Relaxed structures from a DFT study of the etch step (*O)3SiH + H2O(g) → (*O)2SiH(OH) + *OH (H2O breaking the Si-O back bond) on α-cristobalite SiO2(101) with 4.9 single silanols per nm²

They can include metastable forms and reference structures, such as a clean host or a free molecule. Learned potentials proposed many of the starting structures, and made any amorphous part.

A slab (H16O63Si32), relaxed in r2SCAN+rVV10 with the first 40 atoms held:
111
Lattice="12.8567 0 0 -2.0524 12.6918 0 0 0 20" pbc="T T F"
H 7.08 2.814 6
H 3.353 5.987 6
H -0.375 9.16 6
H 8.755 12.333 6
H 1.73 0.184 6.474
H 10.859 3.357 6.474
H 7.132 6.53 6.474
H 3.405 9.703 6.474
O 5.86 1.102 7.332
O 2.133 4.275 7.332
O 11.262 7.448 7.332
O 7.535 10.621 7.332
Si 6.589 2.542 7.355
Si 2.862 5.715 7.355
Si -0.866 8.888 7.355
Si 8.264 12.061 7.355
Si 2.254 0.295 7.843
O 9.267 0.518 7.774
Si 11.383 3.467 7.843
O 5.539 3.691 7.774
Si 7.656 6.64 7.843
O 1.812 6.864 7.774
Si 3.929 9.813 7.843
O 10.941 10.037 7.774
O 0 2.816 7.898
O 9.129 5.989 7.898
O 5.402 9.162 7.898
O 1.675 12.335 7.898
Si 5.232 0.017 8.345
O 2.383 1.84 8.29
Si 1.505 3.19 8.345
O 11.512 5.013 8.29
Si 10.634 6.363 8.345
O 7.785 8.186 8.29
Si 6.907 9.536 8.345
O 4.058 11.358 8.29
O 7.806 2.577 8.414
O 4.078 5.75 8.414
O 0.351 8.923 8.414
O 9.481 12.096 8.414
Si 9.108 1.721 8.849
Si 10.776 11.237 8.849
O 10.408 2.678 8.862
Si 5.378 4.891 8.853
O 6.679 5.848 8.863
Si 1.649 8.065 8.854
O 2.952 9.02 8.865
O -0.773 12.188 8.866
O 5.258 0.627 9.839
O 1.538 3.836 9.821
O 10.672 7.014 9.817
O 6.902 10.168 9.832
O 8.942 1.152 10.349
O 5.194 4.302 10.346
O 10.54 10.665 10.34
O 1.446 7.499 10.355
O 0.138 2.129 11.231
O 9.193 5.353 11.202
Si 4.613 0.399 11.297
Si 0.882 3.567 11.264
Si 9.992 6.76 11.252
O 5.47 8.531 11.299
Si 6.264 9.941 11.297
O 1.758 11.683 11.306
O 3.597 1.615 11.613
O -0.164 4.749 11.605
O 8.98 7.967 11.59
O 5.27 11.159 11.668
Si 9.439 1.389 11.872
Si 5.681 4.521 11.877
Si 1.928 7.671 11.892
Si 11.057 10.839 11.862
O -0.332 10.186 12.01
O 10.904 0.763 12.124
O 7.156 3.911 12.118
O 3.401 7.059 12.1
O 9.565 2.958 12.231
O 5.793 6.088 12.233
Si 8.697 4.314 12.348
O 2.027 9.229 12.322
O -1.647 12.396 12.266
O 5.768 0.425 12.428
Si 12.457 1.101 12.371
O 2.044 3.608 12.389
O 11.149 6.753 12.383
Si 4.938 7.451 12.393
O 7.449 9.952 12.398
Si 1.186 10.604 12.365
Si -0.395 5.88 12.744
O 8.38 0.643 12.831
Si 3.365 2.747 12.75
O 4.638 3.738 12.837
O 0.882 6.868 12.833
Si 8.755 9.072 12.755
O 10.034 10.062 12.844
Si 5.076 12.308 12.804
O -0.166 1.788 13.832
O 8.918 5.014 13.807
O 1.327 11.329 13.821
O 5.077 8.051 13.89
H 4.937 11.721 14.139
H 0.745 1.763 14.159
O 3.009 2.032 14.172
H 9.819 4.966 14.154
O -0.754 5.166 14.163
H 5.966 8.195 14.232
O 8.432 8.333 14.166
H -0.386 4.291 14.325
H 8.703 7.412 14.257
H 3.441 1.193 14.358
H 1.271 10.771 14.6

A slab (H16O63Si32), relaxed in r2SCAN+rVV10 with the first 40 atoms held:
111
Lattice="12.8567 0 0 -2.0524 12.6918 0 0 0 25" pbc="T T F"
H 7.08 2.814 6
H 3.353 5.987 6
H -0.375 9.16 6
H 8.755 12.333 6
H 1.73 0.184 6.474
H 10.859 3.357 6.474
H 7.132 6.53 6.474
H 3.405 9.703 6.474
O 5.86 1.102 7.332
O 2.133 4.275 7.332
O 11.262 7.448 7.332
O 7.535 10.621 7.332
Si 6.589 2.542 7.355
Si 2.862 5.715 7.355
Si -0.866 8.888 7.355
Si 8.264 12.061 7.355
Si 2.254 0.295 7.843
O 9.267 0.518 7.774
Si 11.383 3.467 7.843
O 5.539 3.691 7.774
Si 7.656 6.64 7.843
O 1.812 6.864 7.774
Si 3.929 9.813 7.843
O 10.941 10.037 7.774
O 0 2.816 7.898
O 9.129 5.989 7.898
O 5.402 9.162 7.898
O 1.675 12.335 7.898
Si 5.232 0.017 8.345
O 2.383 1.84 8.29
Si 1.505 3.19 8.345
O 11.512 5.013 8.29
Si 10.634 6.363 8.345
O 7.785 8.186 8.29
Si 6.907 9.536 8.345
O 4.058 11.358 8.29
O 7.806 2.577 8.414
O 4.078 5.75 8.414
O 0.351 8.923 8.414
O 9.481 12.096 8.414
Si 9.109 1.722 8.849
Si 10.776 11.237 8.849
O 10.408 2.678 8.862
Si 5.378 4.891 8.853
O 6.679 5.847 8.863
Si 1.649 8.065 8.854
O 2.952 9.02 8.865
O -0.773 12.188 8.866
O 5.259 0.628 9.839
O 1.538 3.836 9.821
O 10.671 7.014 9.818
O 6.902 10.168 9.832
O 8.942 1.152 10.349
O 5.193 4.302 10.346
O 10.54 10.664 10.34
O 1.447 7.5 10.355
O 0.139 2.128 11.231
O 9.194 5.352 11.201
Si 4.613 0.399 11.296
Si 0.882 3.567 11.265
Si 9.992 6.759 11.251
O 5.47 8.529 11.299
Si 6.264 9.94 11.297
O 1.758 11.683 11.305
O 3.597 1.614 11.612
O -0.164 4.748 11.607
O 8.979 7.966 11.59
O 5.269 11.158 11.667
Si 9.439 1.389 11.873
Si 5.68 4.52 11.877
Si 1.927 7.672 11.893
Si 11.056 10.838 11.862
O -0.333 10.185 12.01
O 10.904 0.764 12.124
O 7.155 3.91 12.117
O 3.401 7.06 12.102
O 9.564 2.958 12.233
O 5.792 6.087 12.233
Si 8.697 4.313 12.348
O 2.026 9.229 12.323
O -1.648 12.395 12.266
O 5.768 0.424 12.427
Si 12.458 1.101 12.371
O 2.045 3.608 12.39
O 11.149 6.752 12.383
Si 4.939 7.451 12.393
O 7.449 9.951 12.398
Si 1.185 10.605 12.364
Si 3.365 2.745 12.75
Si -0.395 5.88 12.744
O 8.38 0.642 12.831
O 4.638 3.736 12.838
O 0.882 6.868 12.834
Si 8.755 9.07 12.755
O 10.033 10.061 12.844
Si 5.076 12.307 12.804
O -0.164 1.787 13.832
O 8.915 5.015 13.806
O 1.324 11.333 13.82
O 5.079 8.051 13.89
H 4.936 11.72 14.139
H 0.746 1.764 14.158
O 3.009 2.028 14.17
H 9.816 4.965 14.156
O -0.754 5.167 14.164
H 5.969 8.195 14.231
O 8.432 8.331 14.166
H 3.434 1.182 14.349
H -0.384 4.293 14.327
H 8.703 7.411 14.257
H 1.254 10.778 14.599

A slab (H18O64Si32), relaxed in r2SCAN+rVV10 with the first 40 atoms held:
114
Lattice="12.8567 0 0 -2.0524 12.6918 0 0 0 25" pbc="T T F"
H 7.08 2.814 6
H 3.353 5.987 6
H -0.375 9.16 6
H 8.755 12.333 6
H 1.73 0.184 6.474
H 10.859 3.357 6.474
H 7.132 6.53 6.474
H 3.405 9.703 6.474
O 5.86 1.102 7.332
O 2.133 4.275 7.332
O 11.262 7.448 7.332
O 7.535 10.621 7.332
Si 6.589 2.542 7.355
Si 2.862 5.715 7.355
Si -0.866 8.888 7.355
Si 8.264 12.061 7.355
Si 2.254 0.295 7.843
O 9.267 0.518 7.774
Si 11.383 3.467 7.843
O 5.539 3.691 7.774
Si 7.656 6.64 7.843
O 1.812 6.864 7.774
Si 3.929 9.813 7.843
O 10.941 10.037 7.774
O 0 2.816 7.898
O 9.129 5.989 7.898
O 5.402 9.162 7.898
O 1.675 12.335 7.898
Si 5.232 0.017 8.345
O 2.383 1.84 8.29
Si 1.505 3.19 8.345
O 11.512 5.013 8.29
Si 10.634 6.363 8.345
O 7.785 8.186 8.29
Si 6.907 9.536 8.345
O 4.058 11.358 8.29
O 7.806 2.577 8.414
O 4.078 5.75 8.414
O 0.351 8.923 8.414
O 9.481 12.096 8.414
Si 9.108 1.722 8.848
O 10.408 2.679 8.862
Si 5.378 4.892 8.854
O 6.679 5.849 8.863
Si 1.648 8.064 8.85
O 2.953 9.017 8.865
Si 10.778 11.238 8.853
O -0.774 12.191 8.864
O 5.259 0.634 9.835
O 1.538 3.835 9.822
O 10.668 7.012 9.819
O 6.899 10.168 9.833
O 8.938 1.151 10.347
O 1.438 7.473 10.339
O 10.561 10.67 10.349
O 5.193 4.321 10.356
O 0.118 2.145 11.232
O 9.18 5.364 11.211
Si 4.597 0.4 11.286
Si 0.877 3.575 11.264
Si 9.986 6.768 11.254
O 5.466 8.531 11.3
Si 6.258 9.948 11.295
O 1.731 11.694 11.28
O 3.591 1.628 11.597
O -0.159 4.767 11.601
O 8.979 7.98 11.588
O 5.256 11.157 11.666
Si 9.427 1.391 11.872
Si 5.671 4.526 11.891
Si 1.915 7.678 11.871
Si 11.069 10.854 11.877
O 10.892 0.769 12.128
O 7.146 3.923 12.134
O 3.386 7.051 12.098
O -0.321 10.217 12.059
O 9.552 2.962 12.226
O 2.051 9.238 12.248
O 5.78 6.095 12.27
O -1.655 12.416 12.272
O 5.753 0.426 12.418
Si 12.444 1.116 12.374
O 2.036 3.609 12.393
Si 8.691 4.32 12.355
O 11.141 6.757 12.388
Si 4.917 7.452 12.377
O 7.438 9.958 12.4
Si 1.212 10.617 12.382
Si 3.356 2.741 12.748
Si -0.396 5.893 12.743
O 8.364 0.645 12.827
O 4.625 3.741 12.844
O 0.872 6.894 12.833
Si 8.753 9.086 12.752
O 10.027 10.078 12.843
Si 5.058 12.312 12.799
O -0.184 1.812 13.832
O 8.919 5.01 13.816
O 5.032 8.089 13.882
O 1.427 11.254 13.851
H 4.918 11.721 14.133
H 0.719 1.76 14.176
O 3.005 2.011 14.162
H 9.822 4.963 14.16
O -0.739 5.169 14.162
H 5.926 8.233 14.218
O 8.41 8.346 14.16
H 3.413 1.155 14.334
H -0.394 4.279 14.297
H 8.726 7.443 14.276
H 1.983 10.707 14.455
H 3.704 9.147 14.778
O 3.05 9.643 15.301
H 2.639 8.987 15.87

A slab (H18O64Si32), relaxed in r2SCAN+rVV10 with the first 40 atoms held:
114
Lattice="12.8567 0 0 -2.0524 12.6918 0 0 0 25" pbc="T T F"
H 7.08 2.814 6
H 3.353 5.987 6
H -0.375 9.16 6
H 8.755 12.333 6
H 1.73 0.184 6.474
H 10.859 3.357 6.474
H 7.132 6.53 6.474
H 3.405 9.703 6.474
O 5.86 1.102 7.332
O 2.133 4.275 7.332
O 11.262 7.448 7.332
O 7.535 10.621 7.332
Si 6.589 2.542 7.355
Si 2.862 5.715 7.355
Si -0.866 8.888 7.355
Si 8.264 12.061 7.355
Si 2.254 0.295 7.843
O 9.267 0.518 7.774
Si 11.383 3.467 7.843
O 5.539 3.691 7.774
Si 7.656 6.64 7.843
O 1.812 6.864 7.774
Si 3.929 9.813 7.843
O 10.941 10.037 7.774
O 0 2.816 7.898
O 9.129 5.989 7.898
O 5.402 9.162 7.898
O 1.675 12.335 7.898
Si 5.232 0.017 8.345
O 2.383 1.84 8.29
Si 1.505 3.19 8.345
O 11.512 5.013 8.29
Si 10.634 6.363 8.345
O 7.785 8.186 8.29
Si 6.907 9.536 8.345
O 4.058 11.358 8.29
O 7.806 2.577 8.414
O 4.078 5.75 8.414
O 0.351 8.923 8.414
O 9.481 12.096 8.414
Si 9.111 1.722 8.849
Si 10.776 11.238 8.848
O 10.409 2.68 8.862
Si 5.378 4.891 8.854
O 6.679 5.848 8.862
Si 1.649 8.062 8.85
O 2.949 9.023 8.865
O -0.772 12.186 8.867
O 1.535 3.861 9.804
O 10.679 7.02 9.814
O 6.911 10.172 9.83
O 5.218 0.615 9.851
O 5.202 4.301 10.348
O 1.452 7.466 10.339
O 10.539 10.665 10.339
O 8.962 1.156 10.355
O 0.192 2.131 11.229
O 9.202 5.364 11.197
Si 10.002 6.769 11.249
Si 4.617 0.442 11.339
Si 0.895 3.591 11.252
O 5.457 8.551 11.291
Si 6.272 9.948 11.294
O 1.769 11.722 11.433
O -0.181 4.748 11.591
O 8.99 7.977 11.584
O 3.621 1.66 11.688
O 5.29 11.178 11.66
Si 9.481 1.403 11.871
Si 5.7 4.538 11.874
Si 1.942 7.644 11.871
Si 11.062 10.839 11.859
O -0.332 10.167 11.999
O 10.949 0.792 12.127
O 7.172 3.916 12.115
O 3.417 7.039 12.089
O 9.585 2.973 12.228
O 5.833 6.112 12.199
Si 8.712 4.324 12.345
O 2.044 9.211 12.26
O -1.621 12.392 12.262
O 5.821 0.469 12.423
Si 12.509 1.113 12.376
O 2.068 3.688 12.351
O 11.157 6.763 12.382
Si 4.95 7.453 12.379
O 7.452 9.951 12.399
Si 1.182 10.564 12.383
Si -0.392 5.877 12.735
O 8.433 0.646 12.839
Si 3.363 2.824 12.8
O 0.893 6.858 12.822
Si 8.762 9.074 12.755
O 10.037 10.071 12.847
Si 5.116 12.332 12.787
O 4.662 3.79 12.86
O -0.094 1.797 13.831
O 8.931 5.025 13.803
O 5.087 8.046 13.879
O 1.283 11.131 13.919
H 0.827 1.816 14.138
H 4.958 11.75 14.128
O 2.934 2.219 14.23
H 9.833 4.975 14.151
O -0.75 5.166 14.156
H 8.709 7.405 14.246
H 5.978 8.176 14.226
O 8.443 8.328 14.163
H -0.363 4.301 14.33
H 0.949 10.548 14.607
H 3.551 1.625 14.729
H 2.215 12.392 14.862
O 4.485 0.457 15.434
H 5.435 0.577 15.355

A slab (H18O64Si32), relaxed in r2SCAN+rVV10 with the first 40 atoms held:
114
Lattice="12.8567 0 0 -2.0524 12.6918 0 0 0 25" pbc="T T F"
H 7.08 2.814 6
H 3.353 5.987 6
H -0.375 9.16 6
H 8.755 12.333 6
H 1.73 0.184 6.474
H 10.859 3.357 6.474
H 7.132 6.53 6.474
H 3.405 9.703 6.474
O 5.86 1.102 7.332
O 2.133 4.275 7.332
O 11.262 7.448 7.332
O 7.535 10.621 7.332
Si 6.589 2.542 7.355
Si 2.862 5.715 7.355
Si -0.866 8.888 7.355
Si 8.264 12.061 7.355
Si 2.254 0.295 7.843
O 9.267 0.518 7.774
Si 11.383 3.467 7.843
O 5.539 3.691 7.774
Si 7.656 6.64 7.843
O 1.812 6.864 7.774
Si 3.929 9.813 7.843
O 10.941 10.037 7.774
O 0 2.816 7.898
O 9.129 5.989 7.898
O 5.402 9.162 7.898
O 1.675 12.335 7.898
Si 5.232 0.017 8.345
O 2.383 1.84 8.29
Si 1.505 3.19 8.345
O 11.512 5.013 8.29
Si 10.634 6.363 8.345
O 7.785 8.186 8.29
Si 6.907 9.536 8.345
O 4.058 11.358 8.29
O 7.806 2.577 8.414
O 4.078 5.75 8.414
O 0.351 8.923 8.414
O 9.481 12.096 8.414
Si 1.643 8.063 8.85
Si 10.779 11.239 8.846
Si 9.109 1.722 8.85
O 10.409 2.677 8.862
Si 5.377 4.893 8.859
O 6.681 5.847 8.862
O 2.952 9.014 8.867
O -0.772 12.19 8.866
O 5.268 0.63 9.838
O 1.548 3.84 9.818
O 10.685 7.016 9.815
O 6.906 10.129 9.854
O 1.372 7.487 10.331
O 10.558 10.665 10.337
O 8.947 1.159 10.356
O 5.199 4.326 10.363
O 0.171 2.107 11.21
O 9.23 5.328 11.189
Si 4.645 0.373 11.3
Si 0.904 3.55 11.261
Si 10.025 6.736 11.25
Si 6.307 9.896 11.337
O 1.832 11.636 11.301
O 5.517 8.493 11.392
O 3.604 1.56 11.638
O -0.156 4.711 11.62
O 9.005 7.935 11.602
O 5.32 11.121 11.713
Si 1.932 7.614 11.843
Si -1.744 10.838 11.846
Si 9.466 1.384 11.874
Si 5.686 4.519 11.9
O 3.399 6.962 11.896
O -0.28 10.181 11.977
O 10.934 0.758 12.106
O 7.172 3.917 12.107
O 9.576 2.949 12.257
Si 8.712 4.31 12.346
O 5.775 6.068 12.332
O 2.065 9.165 12.293
Si 1.247 10.552 12.348
O -1.606 12.392 12.262
O 5.815 0.414 12.417
Si 12.489 1.091 12.358
O 2.07 3.583 12.381
O 11.183 6.734 12.378
Si 4.865 7.41 12.424
O 7.511 9.921 12.428
O 8.426 0.621 12.844
Si 3.38 2.712 12.757
O 4.665 3.683 12.841
Si -0.372 5.851 12.751
O 0.918 6.821 12.829
Si 8.837 9.056 12.753
O 10.099 10.058 12.833
Si 5.114 12.299 12.81
O -0.143 1.783 13.817
O 8.925 5.039 13.793
O 1.397 11.256 13.814
O 4.695 7.973 13.905
H 0.767 1.763 14.148
O 3.004 2.015 14.184
H 9.823 4.993 14.15
O -0.745 5.152 14.174
H 8.677 7.361 14.21
O 8.655 8.327 14.203
H 4.962 11.739 14.16
H -0.383 4.275 14.343
H 3.437 1.18 14.388
H 5.355 8.448 14.464
H 1.388 10.679 14.58
H 7.26 9.005 15.19
H 6.327 10.218 15.362
O 6.374 9.267 15.496

A slab (H18O64Si32), relaxed in r2SCAN+rVV10 with the first 40 atoms held:
114
Lattice="12.8567 0 0 -2.0524 12.6918 0 0 0 25" pbc="T T F"
H 7.08 2.814 6
H 3.353 5.987 6
H -0.375 9.16 6
H 8.755 12.333 6
H 1.73 0.184 6.474
H 10.859 3.357 6.474
H 7.132 6.53 6.474
H 3.405 9.703 6.474
O 5.86 1.102 7.332
O 2.133 4.275 7.332
O 11.262 7.448 7.332
O 7.535 10.621 7.332
Si 6.589 2.542 7.355
Si 2.862 5.715 7.355
Si -0.866 8.888 7.355
Si 8.264 12.061 7.355
Si 2.254 0.295 7.843
O 9.267 0.518 7.774
Si 11.383 3.467 7.843
O 5.539 3.691 7.774
Si 7.656 6.64 7.843
O 1.812 6.864 7.774
Si 3.929 9.813 7.843
O 10.941 10.037 7.774
O 0 2.816 7.898
O 9.129 5.989 7.898
O 5.402 9.162 7.898
O 1.675 12.335 7.898
Si 5.232 0.017 8.345
O 2.383 1.84 8.29
Si 1.505 3.19 8.345
O 11.512 5.013 8.29
Si 10.634 6.363 8.345
O 7.785 8.186 8.29
Si 6.907 9.536 8.345
O 4.058 11.358 8.29
O 7.806 2.577 8.414
O 4.078 5.75 8.414
O 0.351 8.923 8.414
O 9.481 12.096 8.414
Si 9.108 1.722 8.848
O 10.408 2.678 8.862
Si 5.378 4.892 8.854
O 6.679 5.849 8.863
Si 1.648 8.064 8.85
O 2.953 9.017 8.866
Si 10.778 11.238 8.853
O -0.774 12.191 8.864
O 5.26 0.634 9.835
O 1.538 3.835 9.822
O 10.668 7.012 9.819
O 6.899 10.169 9.832
O 8.937 1.151 10.347
O 1.44 7.473 10.34
O 10.56 10.67 10.349
O 5.193 4.322 10.356
O 0.116 2.146 11.232
O 9.178 5.365 11.209
Si 4.596 0.401 11.285
Si 0.876 3.575 11.264
Si 9.985 6.768 11.253
O 5.463 8.532 11.299
Si 6.256 9.949 11.294
O 1.727 11.697 11.278
O 3.591 1.63 11.594
O -0.159 4.769 11.6
O 8.978 7.981 11.587
O 5.255 11.159 11.664
Si 9.425 1.393 11.872
Si 5.668 4.527 11.891
Si 1.913 7.68 11.872
Si 11.066 10.855 11.878
O 10.889 0.77 12.131
O 7.144 3.925 12.136
O 3.384 7.055 12.103
O -0.324 10.218 12.059
O 9.549 2.964 12.227
O 2.048 9.242 12.247
O 5.777 6.096 12.27
O -1.658 12.417 12.274
O 5.75 0.426 12.419
Si 12.442 1.117 12.375
O 2.034 3.608 12.395
Si 8.689 4.322 12.356
O 11.139 6.757 12.387
Si 4.917 7.454 12.378
O 7.436 9.958 12.399
Si 1.209 10.62 12.381
Si 3.355 2.74 12.748
Si -0.397 5.893 12.742
O 8.361 0.648 12.826
O 4.622 3.742 12.844
O 0.87 6.897 12.832
Si 8.75 9.086 12.751
O 10.024 10.077 12.844
Si 5.057 12.313 12.798
O -0.184 1.814 13.832
O 8.917 5.014 13.815
O 1.425 11.261 13.849
O 5.036 8.092 13.882
H 4.919 11.721 14.132
H 0.719 1.762 14.176
O 3.005 2.007 14.16
H 9.821 4.967 14.159
O -0.739 5.169 14.161
H 5.932 8.232 14.218
O 8.405 8.344 14.158
H 3.409 1.148 14.331
H -0.396 4.278 14.295
H 8.718 7.439 14.272
H 1.977 10.712 14.454
H 3.7 9.148 14.785
O 3.036 9.634 15.302
H 2.602 8.966 15.839

A slab (H18O64Si32), relaxed in r2SCAN+rVV10 with the first 40 atoms held:
114
Lattice="12.8567 0 0 -2.0524 12.6918 0 0 0 25" pbc="T T F"
H 7.08 2.814 6
H 3.353 5.987 6
H -0.375 9.16 6
H 8.755 12.333 6
H 1.73 0.184 6.474
H 10.859 3.357 6.474
H 7.132 6.53 6.474
H 3.405 9.703 6.474
O 5.86 1.102 7.332
O 2.133 4.275 7.332
O 11.262 7.448 7.332
O 7.535 10.621 7.332
Si 6.589 2.542 7.355
Si 2.862 5.715 7.355
Si -0.866 8.888 7.355
Si 8.264 12.061 7.355
Si 2.254 0.295 7.843
O 9.267 0.518 7.774
Si 11.383 3.467 7.843
O 5.539 3.691 7.774
Si 7.656 6.64 7.843
O 1.812 6.864 7.774
Si 3.929 9.813 7.843
O 10.941 10.037 7.774
O 0 2.816 7.898
O 9.129 5.989 7.898
O 5.402 9.162 7.898
O 1.675 12.335 7.898
Si 5.232 0.017 8.345
O 2.383 1.84 8.29
Si 1.505 3.19 8.345
O 11.512 5.013 8.29
Si 10.634 6.363 8.345
O 7.785 8.186 8.29
Si 6.907 9.536 8.345
O 4.058 11.358 8.29
O 7.806 2.577 8.414
O 4.078 5.75 8.414
O 0.351 8.923 8.414
O 9.481 12.096 8.414
Si 9.103 1.717 8.857
O 10.405 2.674 8.86
Si 5.378 4.89 8.856
O 6.679 5.845 8.862
Si 1.648 8.065 8.855
O 2.954 9.026 8.875
Si 10.782 11.24 8.852
O -0.77 12.192 8.863
O 5.269 0.664 9.82
O 1.52 3.837 9.819
O 10.643 7.003 9.826
O 6.904 10.155 9.832
O 8.909 1.135 10.349
O 5.184 4.31 10.353
O 1.442 7.512 10.357
O 10.61 10.676 10.356
O -0.005 2.209 11.216
Si 0.816 3.604 11.247
O 5.638 8.298 11.22
H 4.188 10.664 11.228
Si 4.594 0.475 11.266
O 9.099 5.434 11.262
Si 9.956 6.809 11.269
Si 6.246 9.804 11.262
O 1.943 11.655 11.312
O 3.414 1.563 11.495
O -0.178 4.834 11.563
O 8.992 8.06 11.592
O 5.043 10.839 11.639
Si 9.37 1.406 11.879
Si 5.634 4.428 11.906
Si 1.928 7.693 11.893
Si 11.08 10.933 11.887
O 9.557 2.994 12.146
O 7.124 3.844 12.129
O 3.407 7.082 12.075
O -0.283 10.365 12.132
O 10.822 0.761 12.161
O -1.684 12.502 12.241
O 2.05 9.254 12.303
O 5.688 0.753 12.401
Si 12.364 1.17 12.369
O 1.969 3.595 12.384
Si 8.655 4.316 12.356
O 5.717 5.96 12.395
O 11.121 6.794 12.396
Si 4.961 7.38 12.388
O 7.393 10 12.382
Si 1.271 10.664 12.422
Si 3.254 2.659 12.691
Si -0.412 5.926 12.737
Si 8.74 9.173 12.746
O 4.575 3.586 12.792
O 0.87 6.914 12.836
O 10.02 10.163 12.838
O 8.302 0.731 12.872
Si 6.834 0.555 13.535
H 4.832 11.04 13.719
O -0.248 1.867 13.823
O 8.867 4.929 13.848
O 5.093 8.143 13.812
O 1.468 11.355 13.884
O 2.89 1.899 14.085
O -0.753 5.178 14.14
H 3.2 0.994 14.206
H 0.657 1.803 14.161
H 9.77 4.89 14.19
H 5.974 8.218 14.199
O 8.398 8.461 14.166
H 2.372 11.348 14.235
H -0.392 4.295 14.278
O 4.561 11.798 14.255
H 8.86 7.651 14.399
H 6.626 1.567 14.576

A slab (H18O64Si32), relaxed in r2SCAN+rVV10 with the first 40 atoms held:
114
Lattice="12.8567 0 0 -2.0524 12.6918 0 0 0 25" pbc="T T F"
H 7.08 2.814 6
H 3.353 5.987 6
H -0.375 9.16 6
H 8.755 12.333 6
H 1.73 0.184 6.474
H 10.859 3.357 6.474
H 7.132 6.53 6.474
H 3.405 9.703 6.474
O 5.86 1.102 7.332
O 2.133 4.275 7.332
O 11.262 7.448 7.332
O 7.535 10.621 7.332
Si 6.589 2.542 7.355
Si 2.862 5.715 7.355
Si -0.866 8.888 7.355
Si 8.264 12.061 7.355
Si 2.254 0.295 7.843
O 9.267 0.518 7.774
Si 11.383 3.467 7.843
O 5.539 3.691 7.774
Si 7.656 6.64 7.843
O 1.812 6.864 7.774
Si 3.929 9.813 7.843
O 10.941 10.037 7.774
O 0 2.816 7.898
O 9.129 5.989 7.898
O 5.402 9.162 7.898
O 1.675 12.335 7.898
Si 5.232 0.017 8.345
O 2.383 1.84 8.29
Si 1.505 3.19 8.345
O 11.512 5.013 8.29
Si 10.634 6.363 8.345
O 7.785 8.186 8.29
Si 6.907 9.536 8.345
O 4.058 11.358 8.29
O 7.806 2.577 8.414
O 4.078 5.75 8.414
O 0.351 8.923 8.414
O 9.481 12.096 8.414
Si 9.104 1.718 8.852
O 10.405 2.676 8.861
Si 5.378 4.891 8.855
O 6.681 5.843 8.863
Si 1.651 8.067 8.853
O 2.955 9.018 8.864
Si 10.78 11.239 8.852
O -0.772 12.193 8.864
O 5.265 0.665 9.822
O 1.52 3.837 9.82
O 10.649 7.008 9.824
O 6.902 10.165 9.828
O 8.921 1.142 10.35
O 5.188 4.308 10.353
O 1.447 7.516 10.359
O 10.592 10.677 10.355
Si 4.558 0.459 11.246
O 0.003 2.214 11.23
Si 0.82 3.613 11.249
O 5.651 8.318 11.239
O 9.081 5.46 11.255
Si 9.956 6.824 11.263
Si 6.228 9.842 11.256
O 1.818 11.688 11.289
O 3.423 1.598 11.47
O 5.033 10.894 11.52
O -0.179 4.838 11.563
O 8.997 8.077 11.583
Si 9.388 1.442 11.867
Si 5.636 4.438 11.904
Si 1.93 7.709 11.894
Si 11.057 10.927 11.887
O 9.576 3.029 12.119
O 7.127 3.85 12.139
O 3.409 7.106 12.098
O -0.323 10.329 12.141
O 10.824 0.783 12.189
O -1.688 12.498 12.238
Si 8.657 4.337 12.347
O 2.027 9.267 12.315
O 5.635 0.697 12.423
Si 12.376 1.172 12.38
O 1.974 3.611 12.389
O 5.717 5.969 12.385
O 11.116 6.797 12.395
Si 4.969 7.397 12.39
O 7.381 10.004 12.391
Si 1.229 10.664 12.401
H 4.72 10.928 12.437
Si 3.26 2.671 12.679
Si -0.411 5.936 12.732
Si 8.724 9.177 12.742
O 4.584 3.593 12.8
O 0.87 6.92 12.834
O 9.992 10.178 12.849
O 8.298 0.808 12.876
Si 6.824 0.636 13.502
O -0.224 1.855 13.839
O 8.882 4.937 13.844
O 5.129 8.13 13.832
O 1.425 11.365 13.867
H 3.175 0.961 14.139
O 2.903 1.885 14.065
O -0.758 5.189 14.137
O 4.583 11.807 14.129
H 0.692 1.812 14.152
H 9.796 4.922 14.16
H 6.032 8.196 14.168
O 8.386 8.447 14.159
H -0.384 4.312 14.279
H 2.306 11.269 14.25
H 8.835 7.622 14.366
H 6.612 1.65 14.54
H 5.275 11.445 14.689
